Relaxed structures: Mn2Cr3AlS8

One point defect at a time was put into Mn2Cr3AlS8: Mn-on-Cr antisite; S interstitial. The perfect cell has 28 atoms. Its lattice was held, and the atoms relaxed.

A neutral Mn-on-Cr antisite in Mn2Cr3AlS8 (R-3m), 28-atom cell, spin-polarized, relaxed in r2SCAN:
{"group": "C2/m", "cell": {"a": 12.381, "b": 7.148, "c": 12.351, "beta": 109.52}, "sites": [["Al", "4i", 0.2498, 0.5, 0.7495], ["Cr", "2d", 0, 0.5, 0.5], ["Cr", "4e", 0.25, 0.25, 0], ["Cr", "4f", 0.25, 0.25, 0.5], ["Mn", "2a", 0, 0, 0], ["Mn", "4i", 0.0623, 0.5, 0.1869], ["Mn", "4i", 0.0632, 0, 0.686], ["S", "4i", 0.1307, 0.5, 0.392], ["S", "4i", 0.1353, 0, 0.8892], ["S", "4i", 0.1417, 0, 0.3803], ["S", "4i", 0.1421, 0.5, 0.8803], ["S", "8j", 0.1309, 0.2734, 0.6191], ["S", "8j", 0.1313, 0.2281, 0.1192]]}

A neutral Mn-on-Cr antisite in Mn2Cr3AlS8 (R-3m), 28-atom cell, spin-polarized, relaxed in PBEsol:
{"group": "C2/m", "cell": {"a": 12.122, "b": 6.999, "c": 12.154, "beta": 109.42}, "sites": [["Al", "4i", 0.2498, 0.5, 0.7501], ["Cr", "2a", 0, 0, 0], ["Cr", "4e", 0.25, 0.25, 0], ["Cr", "4f", 0.25, 0.25, 0.5], ["Mn", "2d", 0, 0.5, 0.5], ["Mn", "4i", 0.0627, 0, 0.6882], ["Mn", "4i", 0.0638, 0.5, 0.1878], ["S", "4i", 0.1305, 0, 0.8911], ["S", "4i", 0.1326, 0.5, 0.3892], ["S", "4i", 0.1399, 0.5, 0.8816], ["S", "4i", 0.1407, 0, 0.382], ["S", "8j", 0.1295, 0.2298, 0.1179], ["S", "8j", 0.1295, 0.2679, 0.6178]]}

A neutral S interstitial in Mn2Cr3AlS8 (R-3m), 28-atom cell, spin-polarized, relaxed in r2SCAN:
29
Lattice="-3.5742 6.1907 0 7.1484 0 0 3.5742 2.0636 -11.6408" pbc="T T T"
S 2.063 7.644 -11.215
Mn 3.833 6.03 -11.013
S 3.64 3.846 -10.092
S 5.671 7.295 -10.109
S 7.172 4.143 -9.889
S 2.06 7.019 -9.286
Cr 1.817 3.086 -8.683
Cr 5.408 3.066 -8.551
Cr 0.004 6.152 -8.58
S 3.548 2.069 -7.384
S 5.47 5.089 -7.286
S 7.211 2.313 -7.19
S 1.6 5.012 -7.206
Mn 3.538 6.217 -6.547
Al 7.081 4.167 -5.749
Mn 3.483 2.073 -5.029
S 1.55 3.201 -4.304
S 5.417 3.22 -4.327
S -0.082 6.023 -4.289
S 3.483 6.174 -4.196
Cr 7.044 2.074 -3.013
Cr 1.707 5.147 -2.942
Cr 5.276 5.166 -2.941
S -0.037 4.067 -1.761
S 1.544 1.053 -1.72
S 5.402 0.967 -1.556
S 3.468 4.302 -1.583
Mn 3.463 2.055 -0.659
Al 7.036 0.067 -0.153

A neutral S interstitial in Mn2Cr3AlS8 (R-3m), 28-atom cell, spin-polarized, relaxed in PBEsol:
29
Lattice="-3.4994 6.0611 0 6.9988 0 0 3.4994 2.0204 -11.4622" pbc="T T T"
Mn 3.6 6.015 -10.793
S 2.177 7.866 -10.817
S 3.538 3.841 -9.958
S 5.551 7.107 -9.929
S 7.134 4.122 -9.773
S 2.193 6.618 -9.026
Cr 5.386 2.938 -8.672
Cr 1.836 3.006 -8.554
Cr 0.038 5.998 -8.437
S 3.574 2.03 -7.338
S 5.343 4.887 -7.282
S 7.072 2.244 -7.142
S 1.587 4.86 -7.054
Mn 3.483 6.066 -6.509
Al 6.877 4.041 -5.647
Mn 3.37 2.017 -5.044
S 1.509 3.102 -4.194
S 5.218 3.133 -4.235
S -0.112 5.913 -4.213
S 3.367 6.052 -4.163
Cr 6.836 2.033 -2.944
Cr 1.639 5.042 -2.868
Cr 5.128 5.067 -2.894
S 1.486 1.041 -1.697
S -0.121 4.015 -1.665
S 5.236 0.944 -1.544
S 3.406 4.194 -1.521
Mn 3.353 1.992 -0.646
Al 6.887 0.067 -0.127
